Relaxed structures from a DFT study of the gas-phase ligand exchange ScCp3 + AlH3 → ScHCp2 + AlH2Cp

They can include metastable forms and fragments. Learned potentials proposed many of the starting structures.

A free molecule (15 C, 15 H and 1 Sc atoms, singlet), relaxed in ωB97X-D3(BJ):
31
pbc="F F F"
Sc 0.001 0 0
C 1.03 -2.336 0.018
H 0.56 -3.121 0.614
C 2.101 -1.512 0.423
H 2.578 -1.524 1.4
C 2.395 -0.62 -0.629
H 3.165 0.153 -0.621
C 1.559 -0.953 -1.729
H 1.576 -0.47 -2.704
C 0.716 -2.011 -1.329
H -0.041 -2.502 -1.938
C 0.386 1.857 1.709
H 0.736 2.832 1.366
C -0.955 1.487 1.936
H -1.827 2.115 1.763
C -0.979 0.14 2.353
H -1.868 -0.444 2.595
C 0.367 -0.303 2.47
H 0.681 -1.287 2.813
C 1.209 0.757 2.073
H 2.297 0.746 2.049
C -1.502 1.784 -0.942
H -1.444 2.774 -0.492
C -0.733 1.335 -2.049
H 0.008 1.922 -2.595
C -1.146 0.023 -2.359
H -0.755 -0.595 -3.164
C -2.101 -0.378 -1.401
H -2.604 -1.345 -1.36
C -2.346 0.728 -0.542
H -3.065 0.745 0.275

The products' complex (1 Al, 15 C, 18 H and 1 Sc atoms, singlet), relaxed in ωB97X-D3(BJ):
35
pbc="F F F"
Sc 0.298 -0.943 -0.717
C 1.367 -3.119 -0.981
H 1.808 -3.391 -1.939
C 2.032 -2.471 0.085
H 3.072 -2.142 0.088
C 1.106 -2.306 1.148
H 1.306 -1.834 2.11
C -0.132 -2.857 0.737
H -1.046 -2.877 1.331
C 0.021 -3.348 -0.584
H -0.75 -3.83 -1.186
C 0.179 -1.123 -3.154
H 0.36 -2.085 -3.632
C -1.076 -0.638 -2.715
H -2.03 -1.162 -2.794
C -0.878 0.652 -2.158
H -1.656 1.289 -1.738
C 0.503 0.957 -2.241
H 0.981 1.873 -1.895
C 1.159 -0.145 -2.848
H 2.228 -0.222 -3.054
C -0.682 2.745 0.886
H -0.588 2.842 -0.196
C 0.285 3.175 1.859
H 1.31 3.475 1.637
C -0.326 3.148 3.122
H 0.17 3.358 4.07
C -1.659 2.702 2.97
H -2.365 2.517 3.781
C -1.897 2.449 1.609
H -2.837 2.125 1.158
Al -0.224 0.812 1.452
H -0.025 0.194 2.885
H 1.099 0.426 0.446
H -1.114 -0.245 0.458

An intermediate (1 Al, 15 C, 18 H and 1 Sc atoms, singlet), relaxed in ωB97X-D3(BJ):
35
pbc="F F F"
Sc -0.22 0.62 -0.058
C 0.937 -3.013 -0.136
H 0.662 -4.062 -0.293
C 1.912 -2.551 0.833
H 2.204 -3.09 1.736
C 2.345 -1.298 0.451
H 3.056 -0.682 1
C 1.681 -0.936 -0.778
H 1.93 -0.078 -1.416
C 0.87 -2.015 -1.162
H 0.321 -2.113 -2.097
C 0.904 2.769 0.354
H 1.179 3.417 -0.479
C -0.31 2.815 1.083
H -1.136 3.498 0.898
C -0.259 1.821 2.085
H -1.05 1.584 2.798
C 1.001 1.173 1.999
H 1.335 0.345 2.622
C 1.72 1.766 0.936
H 2.725 1.501 0.609
C -0.929 0.528 -2.408
H -0.19 0.296 -3.176
C -1.744 -0.408 -1.724
H -1.763 -1.487 -1.857
C -2.559 0.303 -0.812
H -3.283 -0.147 -0.132
C -2.258 1.678 -0.936
H -2.736 2.485 -0.383
C -1.244 1.82 -1.919
H -0.8 2.759 -2.249
Al -0.803 -2.484 0.966
H -2.079 -2.891 0.094
H -0.703 -3.083 2.44
H -0.715 -0.841 1.111

The reactants' complex (1 Al, 15 C, 18 H and 1 Sc atoms, singlet), relaxed in ωB97X-D3(BJ):
35
pbc="F F F"
Sc 0.365 -0.399 0.77
C 0.873 -2.688 0.085
H 0.214 -3.501 0.392
C 2.013 -2.23 0.786
H 2.375 -2.616 1.738
C 2.576 -1.156 0.058
H 3.459 -0.582 0.341
C 1.81 -0.981 -1.127
H 2.01 -0.26 -1.916
C 0.758 -1.925 -1.11
H 0.007 -2.06 -1.885
C -0.721 0.825 2.64
H -1.437 1.618 2.428
C -1.023 -0.548 2.798
H -2.016 -0.997 2.735
C 0.188 -1.237 3.054
H 0.289 -2.307 3.23
C 1.241 -0.286 3.043
H 2.298 -0.496 3.209
C 0.678 0.987 2.781
H 1.227 1.927 2.701
C -0.509 1.647 -0.332
H -0.333 2.419 0.418
C 0.085 1.612 -1.603
H 0.914 2.237 -1.94
C -0.626 0.676 -2.41
H -0.285 0.287 -3.373
C -1.626 0.077 -1.589
H -2.341 -0.681 -1.913
C -1.586 0.682 -0.323
H -2.363 0.596 0.435
Al -2.005 2.203 -3.412
H -0.904 2.997 -4.27
H -2.684 2.973 -2.185
H -2.922 1.188 -4.252
